Relaxed structures from a DFT study of SiMe2(NMe2)2 adsorbed on hydroxylated monoclinic ZrO2(-111), with 4.5 bridging OH per nm²

They can include metastable forms and reference structures, such as a clean host or a free molecule. Learned potentials proposed many of the starting structures, and made any amorphous part.

A slab (C6H30N2O78SiZr36), relaxed in r2SCAN+rVV10 with the first 45 atoms held:
153
Lattice="11.9703 0 0 -4.9808 11.1149 0 0 0 31" pbc="T T F"
H 0.136 2.003 5.001
H 6.455 5.707 5.001
H 0.808 9.414 5
H 7.439 2.711 5.131
H 1.79 6.416 5.131
H -3.862 10.115 5.135
O -0.314 2.757 5.399
O 6.005 6.461 5.4
O 0.357 10.167 5.4
O 7.946 3.331 5.665
O 2.297 7.037 5.664
O -3.355 10.739 5.665
O 10.665 0.424 6.316
O 5.014 4.129 6.315
O -0.636 7.834 6.316
O 4.149 0.677 6.63
O 8.146 0.699 6.563
Zr 9.684 2.355 6.648
O -1.501 4.382 6.631
O 2.496 4.404 6.561
Zr 4.033 6.059 6.648
O -3.155 8.109 6.562
O 4.819 8.087 6.63
Zr -1.617 9.764 6.647
Zr 3.741 2.632 7.046
Zr -1.91 6.337 7.046
Zr 4.411 10.042 7.046
Zr 6.226 0.108 7.101
Zr 0.575 3.813 7.1
Zr 6.894 7.518 7.101
O 1.75 2.014 7.175
O 8.07 5.719 7.178
O 2.42 9.424 7.178
Zr 0.501 0.4 7.405
Zr 6.821 4.106 7.405
Zr 1.17 7.811 7.405
O 5.89 2.14 7.743
O 0.24 5.845 7.743
O 6.559 9.55 7.743
O -0.659 2.231 8.026
O 5.661 5.936 8.027
O 0.011 9.641 8.027
O 8.57 3.07 8.241
O 2.919 6.775 8.241
O -2.731 10.48 8.24
O 3.807 3.009 8.989
O -1.86 6.719 8.975
O 4.456 10.401 9.009
O 6.698 0.186 9.344
O 1.031 3.884 9.298
O 7.337 7.62 9.318
O 0.241 0.314 9.543
O 6.562 4.011 9.546
O 0.92 7.732 9.542
Zr -0.09 5.732 9.836
Zr 5.569 2.029 9.86
Zr 6.205 9.452 9.873
O 4.255 0.472 10.023
O -1.4 4.171 10.038
O 4.908 7.868 10.067
Zr -0.279 2.328 10.158
Zr 8.623 3.545 10.248
Zr 6.048 6.041 10.155
Zr 0.395 9.748 10.166
Zr -2.678 10.977 10.248
Zr 2.963 7.233 10.29
O 9.73 1.717 10.395
O 4.101 5.424 10.429
O -1.569 9.16 10.387
Zr 8.448 0.138 10.644
Zr 2.777 3.86 10.566
Zr -2.876 7.59 10.558
O 8.115 5.58 10.843
O 1.789 1.882 10.875
O 2.451 9.248 10.935
O 7.309 1.985 11.137
O 1.636 5.678 11.067
O -3.999 9.422 11.119
O -1.086 6.69 11.391
O 4.561 2.901 11.464
O 5.23 10.313 11.505
O -0.246 2.722 12.173
O 6.116 6.51 12.18
O 0.418 10.184 12.198
O 8.987 3.667 12.383
O -2.327 11.084 12.388
O 3.253 7.269 12.498
O 2.478 3.757 12.668
O -3.206 7.453 12.654
O 8.063 0.03 12.755
Zr 1.5 1.78 13.018
Zr 7.872 5.474 12.987
Zr 2.149 9.139 13.051
Zr 7.749 2.087 13.32
O 6.571 3.898 13.258
Zr -1.087 6.956 13.342
Zr -3.512 9.506 13.294
O 0.28 0.172 13.392
Zr 4.582 3.315 13.41
Zr 2.036 5.683 13.384
O 0.011 5.125 13.453
Zr 5.261 10.652 13.52
O 0.941 7.536 13.568
Zr -1.36 3.551 13.74
O 9.829 1.519 13.792
Zr 5.067 7.254 13.77
O -1.489 8.938 13.769
O 6.541 8.861 13.837
Zr -0.696 10.97 13.783
O 5.827 1.526 13.889
O 4.146 5.323 13.995
O 3.97 9.079 14.047
O 3.324 1.787 14.096
O -2.353 5.501 14.152
O 0.445 2.72 14.722
O 6.831 6.251 14.708
O 1.057 10.071 14.778
O 8.64 3.153 15.027
O -2.55 10.591 15.041
H 1.022 3.433 15.074
H 1.512 10.874 15.062
H 7.369 6.885 15.192
H 2.052 0.295 15.38
H 8.192 3.925 15.392
O 1.858 5.137 15.38
H 0.992 5.335 15.75
H 2.851 8.683 16.028
H 8.986 1.029 16.087
H 11.293 1.262 16.069
H 2.659 6.922 16.101
H 7.957 8.695 16.096
N 5.332 10.508 16.167
H 3.211 10.553 16.211
N 4.658 7.565 16.291
H -4.587 11.006 16.337
C 9.034 0.039 16.547
C 3.198 7.777 16.509
C 11.397 0.314 16.593
H 4.338 5.512 16.563
H 6.006 6.004 16.848
C 4.97 6.289 16.994
C 7.417 8.509 17.024
Si 5.599 8.928 16.981
H 7.565 7.47 17.326
H 8.951 0.173 17.633
H 2.969 7.823 17.58
H 11.367 0.508 17.674
H -4.067 9.125 17.784
H 4.747 6.364 18.065
C 5.089 9.127 18.774
H 4.021 9.271 18.929
H 5.604 9.987 19.211
H 5.394 8.251 19.351

A slab (C6H30N2O78SiZr36), relaxed in r2SCAN+rVV10 with the first 45 atoms held:
153
Lattice="11.9703 0 0 -4.9808 11.1149 0 0 0 31" pbc="T T F"
H 0.136 2.003 5.001
H 6.455 5.707 5.001
H 0.808 9.414 5
H 7.439 2.711 5.131
H 1.79 6.416 5.131
H -3.862 10.115 5.135
O -0.314 2.757 5.399
O 6.005 6.461 5.4
O 0.357 10.167 5.4
O 7.946 3.331 5.665
O 2.297 7.037 5.664
O -3.355 10.739 5.665
O 10.665 0.424 6.316
O 5.014 4.129 6.315
O -0.636 7.834 6.316
O 4.149 0.677 6.63
O 8.146 0.699 6.563
Zr 9.684 2.355 6.648
O -1.501 4.382 6.631
O 2.496 4.404 6.561
Zr 4.033 6.059 6.648
O -3.155 8.109 6.562
O 4.819 8.087 6.63
Zr -1.617 9.764 6.647
Zr 3.741 2.632 7.046
Zr -1.91 6.337 7.046
Zr 4.411 10.042 7.046
Zr 6.226 0.108 7.101
Zr 0.575 3.813 7.1
Zr 6.894 7.518 7.101
O 1.75 2.014 7.175
O 8.07 5.719 7.178
O 2.42 9.424 7.178
Zr 0.501 0.4 7.405
Zr 6.821 4.106 7.405
Zr 1.17 7.811 7.405
O 5.89 2.14 7.743
O 0.24 5.845 7.743
O 6.559 9.55 7.743
O -0.659 2.231 8.026
O 5.661 5.936 8.027
O 0.011 9.641 8.027
O 8.57 3.07 8.241
O 2.919 6.775 8.241
O -2.731 10.48 8.24
O 3.794 3.013 8.976
O -1.863 6.696 8.997
O 4.474 10.426 8.988
O 6.681 0.182 9.305
O 1.023 3.908 9.31
O 7.36 7.592 9.332
O 0.241 0.31 9.546
O 6.571 4.028 9.542
O 0.909 7.723 9.543
Zr 5.564 2.028 9.837
Zr -0.097 5.736 9.845
Zr 6.232 9.443 9.856
O 4.251 0.465 10.038
O 4.924 7.878 10.024
O -1.406 4.164 10.058
Zr -0.272 2.336 10.165
Zr 6.042 6.038 10.177
Zr 0.387 9.74 10.165
Zr 8.617 3.538 10.292
Zr 2.972 7.272 10.252
Zr -2.68 10.96 10.255
O 9.754 1.726 10.446
O 4.085 5.451 10.398
O -1.573 9.125 10.398
Zr 8.424 0.16 10.571
Zr 2.777 3.877 10.561
Zr -2.877 7.556 10.606
O 1.792 1.876 10.853
O 8.1 5.545 10.934
O 2.457 9.291 10.877
O 7.296 1.988 11.071
O 1.651 5.71 11.109
O -3.998 9.395 11.121
O 4.566 2.973 11.395
O -1.1 6.605 11.453
O 5.217 10.306 11.453
O -0.197 2.833 12.194
O 6.082 6.49 12.212
O 0.42 10.134 12.184
O 3.335 7.373 12.389
O -2.302 11.068 12.39
O 8.935 3.611 12.528
O 8.118 0.052 12.67
O 2.462 3.751 12.655
O -3.221 7.438 12.714
Zr 1.556 1.774 13.012
Zr 2.181 9.188 13.022
Zr 7.827 5.448 13.077
O 0.253 0.177 13.212
Zr 4.572 3.251 13.346
Zr 2.146 5.795 13.298
O 0.943 7.584 13.333
Zr -3.554 9.49 13.324
Zr 7.703 1.996 13.384
Zr -1.059 6.96 13.395
Zr 5.256 10.726 13.395
O 5.671 1.418 13.492
O 6.593 3.844 13.516
Zr -1.217 3.556 13.807
O 0.216 5.19 13.822
O 4.17 5.237 13.795
Zr 4.965 7.267 13.79
O -1.48 8.905 13.822
Zr -0.688 10.95 13.758
O 6.499 8.931 13.88
O 9.796 1.609 13.954
O -2.318 5.427 14.136
O 4.002 9.198 14.096
O 3.304 1.789 14.164
O 0.5 2.526 14.674
O 1.112 10.091 14.742
O 6.704 6.338 14.791
O 3.035 6.897 15.032
O -2.689 10.559 15.023
H 1.675 10.789 15.123
H 7.201 7.04 15.225
H 1.834 0.216 15.377
O 7.536 1.611 15.399
H 2.597 7.675 15.395
H 0.86 2.882 15.524
H 6.657 1.775 15.752
H 0.343 6.27 15.907
H 8.334 3.748 16.142
H 3.145 3.585 16.277
H 2.305 5.141 16.281
H 9.414 1.716 16.396
N -1.548 3.569 16.439
H 11.179 1.585 16.468
H 9.147 5.27 16.528
C 9.115 4.206 16.75
C 10.316 2.136 16.837
C 2.475 4.233 16.855
C -0.081 6.162 16.905
H -1.046 6.675 16.935
N 1.234 3.514 17.136
H 2.178 1.649 17.364
Si -0.263 4.38 17.397
H 0.579 6.676 17.608
H 8.844 4.052 17.801
H 3.001 4.516 17.777
H 10.246 2.033 17.928
C 1.524 2.321 17.931
H 0.616 1.777 18.182
H 2.04 2.578 18.866
C -0.705 4.321 19.214
H -1.571 4.946 19.44
H -0.907 3.32 19.596
H 0.14 4.721 19.782

A slab (C6H30N2O78SiZr36), relaxed in r2SCAN+rVV10 with the first 45 atoms held:
153
Lattice="11.9703 0 0 -4.9808 11.1149 0 0 0 31" pbc="T T F"
H 0.136 2.003 5.001
H 6.455 5.707 5.001
H 0.808 9.414 5
H 7.439 2.711 5.131
H 1.79 6.416 5.131
H -3.862 10.115 5.135
O -0.314 2.757 5.399
O 6.005 6.461 5.4
O 0.357 10.167 5.4
O 7.946 3.331 5.665
O 2.297 7.037 5.664
O -3.355 10.739 5.665
O 10.665 0.424 6.316
O 5.014 4.129 6.315
O -0.636 7.834 6.316
O 4.149 0.677 6.63
O 8.146 0.699 6.563
Zr 9.684 2.355 6.648
O -1.501 4.382 6.631
O 2.496 4.404 6.561
Zr 4.033 6.059 6.648
O -3.155 8.109 6.562
O 4.819 8.087 6.63
Zr -1.617 9.764 6.647
Zr 3.741 2.632 7.046
Zr -1.91 6.337 7.046
Zr 4.411 10.042 7.046
Zr 6.226 0.108 7.101
Zr 0.575 3.813 7.1
Zr 6.894 7.518 7.101
O 1.75 2.014 7.175
O 8.07 5.719 7.178
O 2.42 9.424 7.178
Zr 0.501 0.4 7.405
Zr 6.821 4.106 7.405
Zr 1.17 7.811 7.405
O 5.89 2.14 7.743
O 0.24 5.845 7.743
O 6.559 9.55 7.743
O -0.659 2.231 8.026
O 5.661 5.936 8.027
O 0.011 9.641 8.027
O 8.57 3.07 8.241
O 2.919 6.775 8.241
O -2.731 10.48 8.24
O 3.799 3.014 8.988
O -1.853 6.721 8.986
O 4.467 10.426 8.988
O 6.687 0.197 9.32
O 1.035 3.901 9.315
O 7.353 7.605 9.316
O 0.24 0.316 9.546
O 6.562 4.02 9.546
O 0.91 7.725 9.545
Zr 5.562 2.031 9.845
Zr -0.088 5.736 9.843
Zr 6.229 9.441 9.844
O 4.246 0.466 10.007
O -1.405 4.17 10.006
O 4.915 7.872 10.009
Zr -0.282 2.341 10.169
Zr 6.035 6.045 10.17
Zr 0.385 9.75 10.169
Zr 8.621 3.559 10.263
Zr 2.968 7.261 10.262
Zr -2.683 10.974 10.265
O 9.744 1.726 10.427
O 4.092 5.43 10.422
O -1.559 9.139 10.423
Zr 8.425 0.158 10.587
Zr 2.774 3.862 10.584
Zr -2.877 7.571 10.578
O 1.773 1.881 10.884
O 8.095 5.582 10.885
O 2.445 9.283 10.884
O 7.304 1.997 11.115
O 1.651 5.7 11.109
O -3.997 9.403 11.105
O 4.545 2.881 11.444
O -1.115 6.589 11.434
O 5.198 10.277 11.441
O -0.221 2.861 12.193
O 6.093 6.544 12.2
O 0.444 10.251 12.194
O 8.996 3.67 12.399
O 3.345 7.361 12.399
O -2.296 11.078 12.395
O 8.09 0.046 12.691
O 2.457 3.76 12.684
O -3.204 7.464 12.685
Zr 1.52 1.798 13.042
Zr 7.851 5.489 13.025
Zr 2.199 9.191 13.023
O 0.265 0.165 13.189
O 0.936 7.598 13.25
Zr 7.77 2.089 13.321
O 6.592 3.889 13.27
Zr 2.11 5.789 13.327
Zr -3.54 9.499 13.313
Zr 4.601 3.264 13.383
Zr -1.054 6.975 13.371
Zr 5.271 10.672 13.38
O 9.822 1.517 13.782
Zr -1.331 3.549 13.785
O 0.184 5.223 13.841
O 4.189 5.222 13.818
Zr 4.969 7.241 13.789
O -1.468 8.934 13.814
Zr -0.68 10.954 13.779
O 5.847 1.496 13.875
O 6.522 8.905 13.884
O 3.327 1.767 14.127
O -2.326 5.479 14.125
O 3.997 9.167 14.119
O 0.374 2.544 14.696
O 6.718 6.277 14.772
O 1.067 9.978 14.767
O 8.661 3.142 15.046
O 2.975 6.843 15.042
O -2.674 10.573 15.027
H 7.228 6.938 15.251
H 1.578 10.636 15.252
H 1.856 0.24 15.366
H 8.206 3.906 15.42
H 2.516 7.602 15.42
H 11.117 0.372 15.696
H 0.634 2.667 15.659
H -0.09 4.803 16.324
H 2.25 4.447 16.486
H -4.696 10.578 16.702
C 6.274 11.012 16.685
H 5.555 10.19 16.784
H 9.265 1.689 16.996
H -1.237 3.69 17.102
C -0.256 4.165 17.201
H 2.893 2.996 17.267
N 0.793 3.146 17.276
C 2.119 3.762 17.331
H 2.383 0.482 17.48
N 11.073 0.859 17.753
C 9.677 1.239 17.91
H -0.278 4.815 18.086
H 9.073 0.356 18.155
H 2.277 4.347 18.249
C 1.949 0.733 18.449
Si 0.418 1.788 18.35
H 9.561 1.953 18.725
H 2.722 1.239 19.033
H -3.265 10.909 18.957
C -0.032 2.463 20.031
H -0.886 3.141 20.006
H 0.812 3.026 20.44
H -0.266 1.659 20.731
